Relaxed point defects in BaAl4 (I4/mmm)

Each is one defect in a periodic cell, named by the atoms that it adds and removes. Nearby atoms may have rearranged, and its site needn't be the most stable one. Unless it was free, the lattice is the bulk crystal's, which may come from another functional.

One Ba vacancy (Al40Ba9), relaxed in r2SCAN:
49
Lattice="-9.1412 4.5706 0 -6.8559 -6.8559 -5.658 4.5706 -4.5706 11.316" pbc="T T T"
Al -9.111 -4.618 -4.321
Al -11.433 -4.552 -2.851
Al -6.858 -4.611 -2.83
Al -13.755 -2.289 -2.83
Al -9.144 -2.311 -2.836
Al -11.463 0.038 -2.833
Al -11.437 -2.268 -1.354
Al -6.839 -2.289 -1.358
Al -6.844 -6.851 -1.295
Al -2.228 -2.231 -1.328
Ba -9.142 -4.566 -0.004
Ba -4.558 -4.557 0.017
Ba -9.14 0.012 -0.005
Ba -4.568 0.012 0.003
Al -2.234 -2.241 1.332
Al -6.9 2.332 1.326
Al -6.876 -6.858 1.378
Al -11.425 -2.297 1.352
Al -6.848 -2.273 1.351
Al -9.202 -6.85 2.835
Al -4.568 -6.883 2.838
Al -11.434 -4.624 2.833
Al -6.888 -4.566 2.843
Al -2.289 -4.557 2.821
Al -9.138 -2.299 2.837
Al -4.538 -2.29 2.815
Al 0.007 -2.232 2.825
Al -6.859 0.027 2.82
Al -2.225 -0.006 2.823
Al -4.526 -9.188 4.332
Al -9.192 -4.615 4.326
Al -4.579 -4.583 4.307
Al -0.001 -4.559 4.306
Al -4.55 0.002 4.28
Ba -6.869 -2.299 5.641
Ba -6.859 -6.868 5.655
Ba -2.286 -6.868 5.663
Ba -2.284 -2.29 5.662
Ba 2.285 -2.285 5.658
Al -9.199 -4.625 6.986
Al -4.587 -4.567 7.016
Al 0.01 -4.588 7.012
Al -4.583 -0.005 6.953
Al 0.036 -6.894 8.491
Al 2.329 -4.567 8.488
Al -2.282 -4.545 8.494
Al 0.006 -2.304 8.509
Al -4.568 -2.245 8.488
Al -2.316 -2.238 9.979

One Al vacancy (Al39Ba10), relaxed in r2SCAN:
49
Lattice="-9.1412 4.5706 0 -6.8559 -6.8559 -5.658 4.5706 -4.5706 11.316" pbc="T T T"
Ba -6.861 -6.843 -5.588
Al -9.226 -4.567 -4.236
Al -11.502 -4.559 -2.826
Al -13.708 -2.312 -2.824
Al -9.151 -2.261 -2.836
Al -11.351 0.004 -2.823
Al -6.858 -6.924 -1.417
Al -6.856 -2.217 -1.424
Al -11.424 -2.283 -1.346
Al -2.268 -2.283 -1.342
Ba -9.144 -4.574 -0.075
Ba -4.571 -4.578 -0.062
Ba -9.14 -0.001 0.005
Ba -4.577 0.008 -0.004
Al -6.866 -6.856 1.321
Al -11.421 -2.299 1.35
Al -6.867 -2.296 1.303
Al -6.895 2.271 1.343
Al -2.294 -2.306 1.351
Al -9.146 -6.805 2.823
Al -4.571 -6.849 2.822
Al -6.871 -4.57 2.813
Al -2.282 -4.592 2.833
Al -9.131 -2.32 2.823
Al -4.585 -2.289 2.809
Al -0.015 -2.348 2.836
Al -6.874 -0.01 2.823
Al -2.299 -0.02 2.829
Al -11.398 -4.582 2.851
Al -4.563 -9.134 4.339
Al -4.567 -4.564 4.296
Al 0.006 -4.612 4.316
Al -4.587 0.004 4.297
Al -9.129 -4.566 4.361
Ba -6.849 -6.851 5.647
Ba -2.283 -6.86 5.717
Ba -6.841 -2.286 5.657
Ba -2.288 -2.286 5.655
Ba 2.281 -2.294 5.681
Al -4.538 -4.555 6.995
Al 0.01 -4.567 7.023
Al -4.57 0.004 7.002
Al -9.057 -4.579 7.087
Al 0.016 -6.853 8.493
Al 2.305 -4.565 8.504
Al -2.274 -4.504 8.486
Al -4.567 -2.277 8.486
Al -0.003 -2.278 8.492
Al -2.292 -2.236 9.962
